Relaxed structures: Cmcm Ta3N5(001) on P42/mnm SnO2(100)

3 cells of Ta3N5(001) on 4 of SnO2(100), with [110] along [01-1]; the film is strained by +4.7% and −2.2% in the plane and −0.7% along its normal. The learned potential PET-MAD placed the film on the substrate, for up to three pairs of terminations. DFT then relaxed up to 6 Å on each side of the interface, with the rest of the substrate held and the rest of the film rigid, and the same atoms of each slab alone.

The interface (75 N, 64 O, 32 Sn and 45 Ta atoms), relaxed in r2SCAN+rVV10:
216
Lattice="3.2048 4.7519 0 -9.6145 4.7519 0 0 0 60.48" pbc="T T F"
O -3.206 1.725 7.785
O -0.001 1.725 7.785
O -6.41 6.477 7.785
O -3.206 6.477 7.785
Sn -1.603 2.321 8.819
Sn -8.013 7.073 8.819
Sn -4.808 7.073 8.819
Sn -1.603 7.073 8.819
O -6.41 3.425 9.679
O -3.205 3.425 9.679
O 0 3.425 9.679
O -6.409 8.177 9.679
O -1.604 0.973 10.336
O -8.013 5.725 10.336
O -4.809 5.725 10.336
O -1.604 5.725 10.336
Sn -0.001 0.005 11.221
Sn -6.411 4.757 11.221
Sn -3.206 4.757 11.221
Sn -0.001 4.757 11.221
O -4.809 3.822 12.129
O -1.604 3.822 12.129
O 1.601 3.822 12.129
O -4.809 8.574 12.129
O 0 1.451 12.68
O -6.41 6.203 12.68
O -3.205 6.203 12.68
O 0 6.203 12.68
Sn -4.807 2.376 13.593
Sn -1.602 2.376 13.593
Sn 1.602 2.376 13.593
Sn -4.807 7.128 13.593
O -6.41 3.3 14.517
O -3.205 3.3 14.517
O 0 3.3 14.517
O -6.41 8.052 14.517
O -1.602 0.923 15.045
O -8.012 5.676 15.045
O -4.807 5.676 15.045
O -1.602 5.676 15.045
Sn 0 0 15.969
Sn -6.41 4.752 15.969
Sn -3.205 4.752 15.969
Sn 0 4.752 15.969
O -4.807 3.828 16.893
O -1.602 3.828 16.893
O 1.602 3.828 16.893
O -4.807 8.58 16.893
O 0 1.452 17.421
O -6.41 6.204 17.421
O -3.205 6.204 17.421
O 0 6.204 17.421
Sn -4.807 2.376 18.345
Sn -1.602 2.376 18.345
Sn 1.602 2.376 18.345
Sn -4.807 7.128 18.345
O -6.41 3.3 19.269
O -3.205 3.3 19.269
O 0 3.3 19.269
O -6.41 8.052 19.269
O -1.602 0.923 19.797
O -8.012 5.676 19.797
O -4.807 5.676 19.797
O -1.602 5.676 19.797
Sn 0 0 20.721
Sn -6.41 4.752 20.721
Sn -3.205 4.752 20.721
Sn 0 4.752 20.721
O -4.814 3.833 21.62
O -1.601 3.824 21.595
O 1.602 3.821 21.638
O -4.8 8.573 21.681
O 0.036 1.454 22.149
O -0.047 6.211 22.141
O -6.373 6.166 22.24
O -3.235 6.193 22.227
Sn -1.601 2.368 22.983
Sn -4.844 2.44 23.081
Sn -7.988 7.1 23.101
Sn -4.807 7.112 23.228
O -3.168 3.341 23.88
O -0.005 3.299 23.962
O -6.443 8.11 23.982
O -6.419 3.352 24.11
O -1.61 0.908 24.357
O -1.633 5.814 24.556
O -4.799 5.691 24.815
O -7.987 5.877 24.769
Sn -0.051 4.797 25.303
Sn -0.007 0.067 25.393
Sn -3.152 4.623 25.425
Sn -6.43 4.548 25.852
O -4.527 3.49 26.36
O -1.518 3.982 26.365
O -5.063 8.559 26.371
O 1.495 4.76 26.597
N -5.98 5.012 27.838
Ta -4.367 3.517 28.437
N 1.514 3.054 28.54
N -0.53 6.366 28.461
Ta 1.009 5.08 28.595
Ta -6.517 6.71 28.701
N -3 4.647 28.972
N -5.018 7.785 29.04
N -0.749 1.318 29.106
N -5.377 2.941 30.117
Ta -1.711 5.585 30.129
Ta 0.449 2.388 30.209
N -0.054 4.386 30.247
Ta -7.153 3.879 30.313
N -7.375 5.943 30.311
N -0.735 1.488 31.714
N -2.887 4.718 31.67
N -5.032 7.814 31.721
N -0.664 6.322 32.03
N 1.482 3.122 32.07
N -5.995 4.689 32.172
Ta -4.357 3.545 32.281
Ta 0.951 5.115 32.281
Ta -6.55 6.641 32.33
Ta -0.018 2.058 33.489
Ta -2.154 5.226 33.489
Ta -4.291 8.394 33.489
N -0.54 4.031 33.634
N -8.018 5.615 33.634
N -2.676 7.199 33.634
N -1.505 0.89 34.094
N -3.642 4.059 34.094
N -5.779 7.226 34.094
N 0.903 2.717 35.435
Ta -4.926 3.136 35.434
N -6.575 4.301 35.435
Ta 0.415 4.72 35.434
N -1.233 5.885 35.435
Ta -7.063 6.304 35.434
N -1.503 0.887 36.772
N -3.639 4.055 36.772
N -5.776 7.223 36.772
N -0.54 4.029 37.233
N -8.018 5.613 37.233
N -2.676 7.197 37.233
Ta -0.014 2.054 37.373
Ta -2.151 5.221 37.373
Ta -4.287 8.389 37.373
Ta -4.369 3.537 38.59
Ta 0.973 5.121 38.59
Ta -6.505 6.705 38.59
N 1.493 3.142 38.73
N -5.984 4.726 38.73
N -0.643 6.309 38.73
N -0.741 1.528 39.191
N -2.878 4.696 39.191
N -5.014 7.864 39.191
Ta 0.544 2.447 40.529
N -5.287 2.868 40.532
Ta -6.934 4.031 40.529
N 0.054 4.452 40.532
Ta -1.593 5.615 40.529
N -7.424 6.036 40.532
N -0.743 1.53 41.868
N -2.88 4.698 41.868
N -5.016 7.866 41.868
N 1.491 3.139 42.336
N -5.987 4.723 42.336
N -0.645 6.306 42.336
Ta -4.367 3.531 42.474
Ta 0.974 5.115 42.474
Ta -6.504 6.699 42.474
Ta -0.018 2.058 43.686
Ta -2.154 5.226 43.686
Ta -4.291 8.394 43.686
N -0.54 4.031 43.831
N -8.018 5.615 43.831
N -2.676 7.199 43.831
N -1.505 0.89 44.29
N -3.642 4.059 44.29
N -5.779 7.226 44.29
N 0.903 2.717 45.632
Ta -4.926 3.136 45.631
N -6.575 4.301 45.632
Ta 0.415 4.72 45.631
N -1.233 5.885 45.632
Ta -7.063 6.304 45.631
N -1.503 0.887 46.969
N -3.639 4.055 46.969
N -5.776 7.223 46.969
N -0.54 4.029 47.429
N -8.018 5.613 47.429
N -2.676 7.197 47.429
Ta -0.014 2.054 47.569
Ta -2.151 5.221 47.569
Ta -4.287 8.389 47.569
Ta -4.388 3.526 48.76
Ta 0.954 5.11 48.76
Ta -6.524 6.694 48.76
N 1.478 3.125 48.973
N -6 4.709 48.973
N -0.659 6.293 48.973
N -0.771 1.525 49.353
N -2.908 4.693 49.353
N -5.044 7.861 49.353
N -5.386 2.79 50.759
N -0.044 4.374 50.759
N -7.522 5.958 50.759
Ta 0.381 2.335 50.885
Ta -7.097 3.919 50.885
Ta -1.756 5.503 50.885
N -0.857 1.301 51.951
N -2.994 4.469 51.951
N -5.131 7.637 51.951
Ta -4.459 3.431 52.377
Ta 0.882 5.015 52.377
Ta -6.596 6.599 52.377
N 1.442 3.086 52.682
N -6.036 4.67 52.682
N -0.694 6.254 52.682

The strained slab of Cmcm Ta3N5(001) alone (75 N and 45 Ta atoms), relaxed in r2SCAN+rVV10:
120
Lattice="3.2048 4.7519 0 -9.6145 4.7519 0 0 0 38.4" pbc="T T F"
N 1.43 3.078 7.045
N -6.048 4.662 7.045
N -0.706 6.246 7.045
Ta -4.5 3.412 7.335
Ta 0.841 4.996 7.335
Ta -6.637 6.58 7.335
N -0.894 1.311 7.739
N -3.03 4.479 7.739
N -5.167 7.647 7.739
Ta 0.32 2.294 8.859
N -5.418 2.771 8.948
Ta -7.158 3.878 8.859
N -0.077 4.354 8.948
Ta -1.817 5.462 8.859
N -7.554 5.939 8.948
N -0.791 1.492 10.378
N -2.927 4.66 10.378
N -5.064 7.828 10.378
N 1.445 3.102 10.76
N -6.033 4.686 10.76
N -0.691 6.27 10.76
Ta -4.425 3.491 10.979
Ta 0.916 5.075 10.979
Ta -6.562 6.659 10.979
Ta -0.049 2.039 12.161
Ta -2.186 5.207 12.161
Ta -4.322 8.375 12.161
N -0.571 4.013 12.306
N -8.049 5.596 12.306
N -2.707 7.181 12.306
N -1.536 0.872 12.766
N -3.673 4.04 12.766
N -5.81 7.208 12.766
N 0.872 2.699 14.107
Ta -4.957 3.117 14.107
N -6.606 4.283 14.107
Ta 0.384 4.701 14.107
N -1.264 5.867 14.107
Ta -7.094 6.285 14.107
N -1.534 0.868 15.444
N -3.671 4.036 15.444
N -5.807 7.204 15.444
N -0.571 4.01 15.905
N -8.049 5.594 15.905
N -2.708 7.178 15.905
Ta -0.045 2.035 16.045
Ta -2.182 5.203 16.045
Ta -4.318 8.371 16.045
Ta -4.4 3.519 17.262
Ta 0.942 5.103 17.262
Ta -6.536 6.686 17.262
N 1.462 3.123 17.402
N -6.016 4.707 17.402
N -0.674 6.291 17.402
N -0.772 1.509 17.864
N -2.909 4.677 17.864
N -5.045 7.845 17.864
Ta 0.512 2.428 19.201
N -5.318 2.85 19.204
Ta -6.965 4.012 19.201
N 0.023 4.434 19.204
Ta -1.624 5.596 19.201
N -7.455 6.018 19.204
N -0.774 1.511 20.541
N -2.911 4.679 20.541
N -5.047 7.847 20.541
N 1.46 3.12 21.009
N -6.018 4.704 21.009
N -0.676 6.288 21.009
Ta -4.398 3.512 21.146
Ta 0.943 5.096 21.146
Ta -6.535 6.68 21.146
Ta -0.049 2.039 22.358
Ta -2.186 5.207 22.358
Ta -4.322 8.375 22.358
N -0.571 4.013 22.503
N -8.049 5.596 22.503
N -2.707 7.181 22.503
N -1.536 0.872 22.962
N -3.673 4.04 22.962
N -5.81 7.208 22.962
N 0.872 2.699 24.304
Ta -4.957 3.117 24.303
N -6.606 4.283 24.304
Ta 0.384 4.701 24.303
N -1.264 5.867 24.304
Ta -7.094 6.285 24.303
N -1.534 0.868 25.641
N -3.671 4.036 25.641
N -5.807 7.204 25.641
N -0.571 4.01 26.102
N -8.049 5.594 26.102
N -2.708 7.178 26.102
Ta -0.045 2.035 26.242
Ta -2.182 5.203 26.242
Ta -4.318 8.371 26.242
Ta -4.419 3.507 27.432
Ta 0.923 5.091 27.432
Ta -6.555 6.675 27.432
N 1.447 3.107 27.645
N -6.031 4.691 27.645
N -0.69 6.275 27.645
N -0.802 1.506 28.026
N -2.939 4.675 28.026
N -5.075 7.842 28.026
N -5.417 2.771 29.432
N -0.075 4.355 29.432
N -7.553 5.939 29.432
Ta 0.35 2.316 29.557
Ta -7.128 3.9 29.557
Ta -1.787 5.484 29.557
N -0.889 1.283 30.623
N -3.025 4.451 30.623
N -5.162 7.619 30.623
Ta -4.49 3.412 31.049
Ta 0.851 4.996 31.049
Ta -6.627 6.58 31.049
N 1.411 3.067 31.354
N -6.067 4.651 31.354
N -0.725 6.235 31.354
